Relaxed point defects in BaV2TeO8 (P21/c)

Each is one defect in a periodic cell, named by the atoms that it adds and removes. Nearby atoms may have rearranged, and its site needn't be the most stable one. Unless it was free, the lattice is the bulk crystal's, which may come from another functional.

Si in place of one V atom (Ba8O64SiTe8V15, charge -1), loosely relaxed in r2SCAN:
96
Lattice="9.6837 -5.6237 0.052 9.6837 5.6237 0.052 4.2988 0 13.2982" pbc="T T T"
O 5.835 -3.023 0.631
O 3.125 -0.627 0.586
O 12.821 -0.618 0.651
O 5.822 2.565 0.651
O 8.64 -3.476 0.843
O 8.368 -0.534 0.807
O 18.052 -0.554 0.886
O 8.602 2.151 0.879
V 4.448 -1.899 1.177
V 14.134 -1.895 1.255
Te 7.09 0.93 1.289
Te 16.831 0.937 1.375
V 8.828 -1.949 1.798
O 5.453 -0.739 1.876
O 15.155 -0.739 1.938
V 8.785 3.659 1.858
Ba 11.213 -4.611 2.244
Ba 11.284 1.058 2.209
O 10.399 -1.814 2.312
O 10.366 3.744 2.355
O 13.443 -2.712 2.509
O 13.439 2.873 2.471
O 7.832 -2.076 3.121
O 7.775 3.504 3.17
O 18.589 0.699 3.537
O 8.895 0.717 3.565
O 3.27 0.04 4.25
O 12.922 0.078 4.29
O 6.337 0.9 4.371
Ba 5.494 -1.96 4.533
O 16.049 1.024 4.468
Ba 15.13 -1.559 4.63
O 11.296 -3.549 4.829
Si 17.604 0.883 4.791
O 11.23 2.044 4.849
V 7.897 0.837 4.896
Te 9.56 -1.977 5.392
Te 9.51 3.847 5.429
V 12.287 -4.718 5.537
V 12.213 0.894 5.553
O 8.381 -3.499 5.777
O 8.075 -0.725 5.827
O 17.751 -0.509 5.802
O 8.269 2.316 5.868
O 13.607 -3.448 6.136
O 10.852 -0.269 6.077
O 20.553 -0.205 6.134
O 13.513 2.179 6.175
O 10.082 -2.228 7.214
O 3.135 0.237 7.272
O 12.788 0.221 7.339
O 10.002 3.545 7.261
O 15.345 -2.254 7.539
O 5.935 0.671 7.523
O 15.316 3.346 7.531
O 15.551 0.668 7.596
V 11.386 -0.942 7.826
V 11.388 4.738 7.842
Te 14.078 -3.753 7.951
Te 14.027 1.871 7.977
O 12.395 -2.107 8.523
V 6.072 -0.861 8.47
O 12.359 3.545 8.541
V 15.736 -0.845 8.555
Ba 18.234 1.741 8.821
Ba 8.565 1.767 8.792
O 7.647 -0.989 8.984
O 17.317 -0.942 9.06
O 10.682 -0.113 9.079
O 20.412 -0.03 9.152
O 5.064 -0.716 9.788
O 14.725 -0.727 9.873
O 15.911 -3.513 10.268
O 15.887 2.092 10.267
O 10.247 -2.904 10.921
O 10.237 2.744 10.927
O 13.324 -3.766 11.055
O 13.305 1.852 11.073
Ba 12.356 -1.074 11.207
Ba 12.381 4.589 11.22
O 8.544 0.745 11.474
V 14.897 -3.651 11.582
O 18.236 0.725 11.554
V 14.881 1.964 11.586
Te 6.905 -0.94 12.08
Te 16.593 -0.925 12.144
V 9.548 1.905 12.179
V 19.257 1.888 12.24
O 15.066 -2.136 12.55
O 5.636 0.547 12.516
O 15.059 3.49 12.539
O 15.324 0.556 12.591
O 17.855 -2.568 12.778
O 10.857 0.63 12.774
O 20.572 0.645 12.844
O 17.854 3.046 12.764

Si in place of one V atom (Ba8O64SiTe8V15, charge +1), loosely relaxed in r2SCAN:
96
Lattice="9.6837 -5.6237 0.052 9.6837 5.6237 0.052 4.2988 0 13.2982" pbc="T T T"
O 5.93 2.741 0.536
O 12.923 -0.604 0.608
O 3.131 -0.686 0.657
O 8.31 -0.555 0.758
O 8.59 2.133 0.823
O 8.309 -3.539 1.083
O 17.972 -0.505 1.088
O 15.238 2.091 1.087
V 14.245 -1.843 1.161
Te 7.11 0.929 1.215
V 4.341 -1.995 1.342
Te 16.608 0.785 1.448
V 8.688 -1.94 1.844
O 5.526 -0.933 1.847
O 15.288 -0.568 1.911
V 8.818 3.608 1.871
Ba 11.445 -4.422 2.152
Ba 11.334 1.003 2.247
O 10.292 -1.873 2.278
O 10.4 3.61 2.315
O 13.64 -2.629 2.462
O 13.307 3.023 2.747
O 7.79 -1.826 3.217
O 7.838 3.422 3.194
O 16.649 0.987 3.399
O 8.919 0.782 3.513
O 19.222 0.49 3.639
O 13.072 0.056 4.294
O 3.266 0.178 4.265
O 6.343 1.028 4.339
Si 17.951 0.857 4.481
Ba 15.222 -1.798 4.709
Ba 5.412 -1.575 4.667
V 7.929 0.94 4.843
O 11.356 -3.355 4.866
O 11.3 2.003 4.852
Te 9.553 -1.879 5.303
O 8.27 -3.46 5.432
Te 9.555 3.942 5.37
O 17.676 -0.448 5.527
V 12.309 0.87 5.535
V 12.243 -4.609 5.559
O 8.089 -0.595 5.799
O 8.275 2.408 5.811
O 10.926 -0.331 5.99
O 13.641 2.138 6.137
O 13.633 -3.427 6.172
O 20.499 -0.083 6.151
O 9.957 -2.216 7.135
O 9.928 3.673 7.238
O 3.098 0.299 7.277
O 12.745 0.256 7.363
O 15.366 -2.267 7.58
O 5.893 0.654 7.569
O 15.544 0.662 7.614
O 15.333 3.359 7.584
V 11.33 -0.958 7.766
V 11.347 4.798 7.851
Te 14.056 -3.752 7.996
Te 14.028 1.874 7.973
O 12.312 -2.133 8.482
V 6.067 -0.861 8.547
O 12.319 3.577 8.492
V 15.739 -0.847 8.585
Ba 8.523 1.796 8.725
Ba 18.231 1.784 8.87
O 7.646 -0.985 9.032
O 10.602 -0.141 9.011
O 17.324 -0.932 9.06
O 20.404 0.005 9.192
O 14.751 -0.755 9.931
O 5.08 -0.738 9.888
O 15.873 -3.507 10.288
O 15.881 2.079 10.326
O 10.114 2.762 10.871
O 13.301 -3.803 11.116
Ba 12.298 -1.081 11.125
O 13.291 1.827 11.078
O 10.189 -2.9 11.178
Ba 12.332 4.54 11.194
O 18.196 0.681 11.492
O 8.473 0.751 11.463
V 14.882 -3.697 11.605
V 14.857 1.93 11.622
Te 16.529 -0.969 12.138
V 9.491 1.902 12.138
Te 6.882 -0.999 12.154
V 19.151 1.751 12.359
O 5.662 0.496 12.542
O 15.053 -2.198 12.617
O 15.303 0.493 12.616
O 15.031 3.452 12.591
O 10.8 0.651 12.732
O 17.788 -2.658 12.879
O 20.508 0.527 12.881
O 17.801 2.87 12.993

Si in place of one V atom (Ba8O64SiTe8V15, charge +3), loosely relaxed in r2SCAN:
96
Lattice="9.6837 -5.6237 0.052 9.6837 5.6237 0.052 4.2988 0 13.2982" pbc="T T T"
O 3.312 -0.637 0.64
O 12.97 -0.615 0.575
O 6.011 2.741 0.563
O 8.645 2.175 0.909
O 8.418 -0.526 1.013
V 14.289 -1.835 1.148
O 15.269 2.1 1.143
O 18.05 -0.421 1.157
O 8.349 -3.439 1.257
Te 7.145 1 1.309
V 4.439 -1.964 1.41
Te 16.641 0.821 1.506
O 10.625 -1.914 1.8
V 9.005 -1.914 1.915
O 15.343 -0.563 1.923
V 8.859 3.673 1.928
Ba 11.362 -4.591 2.023
O 5.662 -1 2.036
Ba 11.375 1.118 2.093
O 10.448 3.711 2.341
O 13.661 -2.649 2.418
O 13.293 3.097 2.771
O 7.9 3.492 3.273
O 16.649 1.075 3.442
O 8.832 0.848 3.503
O 8.772 -1.867 3.638
O 19.2 0.458 3.71
O 12.999 0.028 4.175
O 2.954 0.375 4.307
O 6.315 1.043 4.391
Si 17.917 0.843 4.522
Ba 15.142 -1.784 4.689
Ba 5.102 -1.387 4.805
O 11.154 1.879 4.773
O 10.942 -3.108 4.878
V 7.906 0.924 4.869
V 12.217 0.792 5.423
Te 9.463 3.945 5.376
O 8.26 -3.49 5.532
Te 9.473 -1.988 5.472
O 17.588 -0.459 5.549
V 11.95 -4.447 5.616
O 8.069 -0.685 5.788
O 10.779 -0.586 5.799
O 8.263 2.398 5.826
O 13.515 2.077 6.046
O 13.33 -3.295 6.189
O 20.277 0.12 6.26
O 3.009 0.3 7.137
O 12.557 0.176 7.208
O 9.925 3.68 7.227
O 9.878 -2.288 7.288
O 5.724 0.593 7.402
O 15.278 -2.324 7.493
O 15.42 0.602 7.504
O 15.221 3.31 7.536
V 11.265 -1.019 7.792
V 11.307 4.807 7.845
Te 13.945 1.846 7.886
Te 13.985 -3.763 7.952
O 12.348 3.601 8.396
V 5.981 -0.869 8.475
V 15.676 -0.885 8.496
O 12.252 -2.117 8.584
Ba 8.559 1.796 8.788
O 7.566 -0.932 8.934
O 17.267 -0.95 8.966
O 10.567 -0.136 8.997
Ba 18.224 1.684 8.961
O 20.436 -0.029 9.238
O 14.706 -0.779 9.84
O 5.019 -0.726 9.818
O 15.856 -3.601 10.118
O 15.892 2.072 10.275
O 10.236 2.7 10.89
O 13.345 -3.874 11.121
O 13.326 1.875 11.099
O 10.213 -2.875 11.215
Ba 12.351 -1.098 11.172
Ba 12.362 4.545 11.209
V 14.952 -3.766 11.505
O 8.58 0.719 11.484
O 18.269 0.679 11.542
V 14.906 1.932 11.6
Te 7.027 -1.038 12.148
Te 16.605 -0.978 12.092
V 9.597 1.87 12.164
V 19.212 1.767 12.404
O 15.139 -2.242 12.46
O 5.787 0.46 12.479
O 15.332 0.454 12.553
O 15.167 3.419 12.613
O 17.902 -2.644 12.839
O 10.899 0.608 12.831
O 20.616 0.6 12.928
O 17.86 2.867 13.061

Si in place of one V atom (Ba8O64SiTe8V15, atomic moments summing to 0.9 μB), loosely relaxed in r2SCAN:
96
Lattice="9.6837 -5.6237 0.052 9.6837 5.6237 0.052 4.2988 0 13.2982" pbc="T T T"
O 3.113 -0.665 0.627
O 12.864 -0.615 0.613
O 5.884 2.669 0.576
O 8.313 -0.571 0.787
O 8.606 2.114 0.856
O 15.316 2.272 0.936
O 8.467 -3.53 1
O 18.006 -0.574 0.966
V 14.197 -1.861 1.184
Te 7.101 0.917 1.246
V 4.358 -1.965 1.282
Te 16.66 0.808 1.447
V 8.744 -1.965 1.839
O 5.486 -0.863 1.866
O 15.206 -0.623 1.892
V 8.819 3.614 1.862
Ba 11.316 -4.517 2.195
Ba 11.3 1.004 2.231
O 10.339 -1.852 2.298
O 10.403 3.672 2.312
O 13.554 -2.671 2.46
O 13.327 2.956 2.646
O 7.808 -1.969 3.204
O 7.831 3.48 3.194
O 8.904 0.748 3.523
O 18.998 0.564 3.706
O 16.36 0.971 3.879
O 3.266 0.122 4.267
O 13.027 0.055 4.285
O 6.342 0.994 4.352
Ba 5.455 -1.722 4.589
Ba 15.2 -1.686 4.651
Si 17.794 0.869 4.68
O 11.275 2.008 4.826
O 11.347 -3.415 4.86
V 7.922 0.907 4.862
Te 9.543 -1.925 5.358
Te 9.538 3.942 5.409
V 12.28 0.877 5.525
V 12.268 -4.639 5.557
O 8.286 -3.465 5.658
O 17.701 -0.467 5.735
O 8.084 -0.637 5.811
O 8.291 2.374 5.823
O 10.908 -0.319 6.009
O 13.634 -3.423 6.148
O 13.602 2.159 6.124
O 20.52 -0.104 6.164
O 10.004 -2.206 7.188
O 3.119 0.293 7.282
O 9.986 3.62 7.252
O 12.756 0.269 7.353
O 15.373 -2.249 7.546
O 5.921 0.677 7.542
O 15.33 3.373 7.54
O 15.55 0.679 7.574
V 11.352 -0.938 7.788
V 11.374 4.784 7.856
Te 14.081 -3.735 7.968
Te 14.032 1.889 7.955
O 12.352 -2.103 8.495
V 6.071 -0.849 8.503
V 15.745 -0.829 8.547
O 12.359 3.575 8.505
Ba 8.543 1.796 8.746
Ba 18.236 1.766 8.832
O 7.645 -0.98 9.008
O 17.326 -0.922 9.042
O 10.637 -0.115 9.038
O 20.416 -0.013 9.192
O 5.069 -0.722 9.831
O 14.742 -0.732 9.879
O 15.885 -3.51 10.277
O 15.883 2.087 10.284
O 10.174 2.753 10.891
O 13.304 -3.795 11.087
O 10.221 -2.918 11.084
O 13.298 1.834 11.064
Ba 12.334 -1.074 11.155
Ba 12.361 4.56 11.219
O 8.514 0.743 11.462
O 18.203 0.694 11.519
V 14.882 -3.684 11.592
V 14.87 1.938 11.592
Te 6.894 -0.98 12.119
Te 16.55 -0.96 12.126
V 9.519 1.902 12.15
V 19.193 1.792 12.32
O 5.644 0.513 12.526
O 15.044 -2.17 12.575
O 15.306 0.512 12.59
O 15.04 3.459 12.556
O 10.83 0.641 12.747
O 17.815 -2.62 12.819
O 20.523 0.549 12.884
O 17.818 2.952 12.882

Si in place of one V atom (Ba8O64SiTe8V15, charge +2, atomic moments summing to 0.9 μB), loosely relaxed in r2SCAN:
96
Lattice="9.6837 -5.6237 0.052 9.6837 5.6237 0.052 4.2988 0 13.2982" pbc="T T T"
O 5.946 2.759 0.544
O 12.902 -0.616 0.619
O 3.069 -0.693 0.668
O 8.329 -0.546 0.84
O 8.594 2.163 0.827
O 17.987 -0.478 1.078
O 15.282 2.151 1.1
O 8.359 -3.505 1.168
V 14.255 -1.826 1.161
Te 7.117 0.971 1.245
V 4.318 -1.972 1.359
Te 16.626 0.811 1.446
O 5.429 -0.842 1.868
O 15.296 -0.535 1.878
V 8.835 3.639 1.872
V 8.598 -1.906 1.975
Ba 11.405 -4.355 2.067
Ba 11.318 1.025 2.195
O 10.42 3.611 2.294
O 13.657 -2.615 2.466
O 10.14 -1.839 2.694
O 13.288 3.026 2.76
O 7.522 -1.825 3.189
O 7.869 3.453 3.211
O 8.858 0.809 3.407
O 16.693 0.947 3.391
O 19.28 0.411 3.607
O 13.146 0.081 4.225
O 3.156 0.265 4.266
Si 18.008 0.804 4.429
O 6.36 1.017 4.396
Ba 15.24 -1.794 4.699
Ba 5.284 -1.499 4.698
V 7.97 0.919 4.806
O 11.23 1.87 4.829
O 11.243 -3.247 4.89
O 8.385 -3.475 5.34
Te 9.698 -1.972 5.319
Te 9.572 3.917 5.363
O 17.71 -0.457 5.515
V 12.346 0.827 5.477
V 12.169 -4.566 5.591
O 8.225 -0.64 5.713
O 8.333 2.385 5.786
O 11.053 -0.573 5.86
O 13.603 2.125 6.108
O 13.55 -3.391 6.186
O 20.453 0.002 6.191
O 9.988 -2.287 7.164
O 3.141 0.24 7.192
O 9.971 3.666 7.228
O 12.687 0.237 7.309
O 5.899 0.637 7.519
O 15.366 -2.302 7.569
O 15.5 0.627 7.566
O 15.303 3.339 7.559
V 11.352 -1.017 7.773
V 11.377 4.792 7.847
Te 14.01 1.865 7.949
Te 14.082 -3.772 7.985
V 6.062 -0.878 8.52
O 12.356 3.569 8.476
O 12.338 -2.128 8.552
V 15.73 -0.856 8.565
Ba 8.538 1.799 8.756
Ba 18.264 1.761 8.936
O 7.64 -1.001 8.999
O 17.32 -0.922 9.031
O 10.587 -0.167 8.967
O 20.475 0.008 9.196
O 14.751 -0.762 9.911
O 5.077 -0.725 9.854
O 15.857 -3.507 10.269
O 15.87 2.062 10.28
O 10.143 2.751 10.873
O 13.297 -3.776 11.132
O 13.289 1.807 11.056
O 10.177 -2.881 11.162
Ba 12.303 -1.063 11.159
Ba 12.356 4.535 11.225
O 18.216 0.685 11.535
O 8.491 0.754 11.483
V 14.881 -3.688 11.603
V 14.857 1.914 11.588
Te 16.542 -0.974 12.139
V 9.519 1.902 12.147
Te 6.878 -1.003 12.154
V 19.169 1.784 12.372
O 5.641 0.489 12.518
O 15.303 0.486 12.594
O 15.027 3.438 12.554
O 15.085 -2.211 12.657
O 10.83 0.66 12.759
O 17.817 -2.643 12.876
O 20.556 0.591 12.876
O 17.813 2.894 13
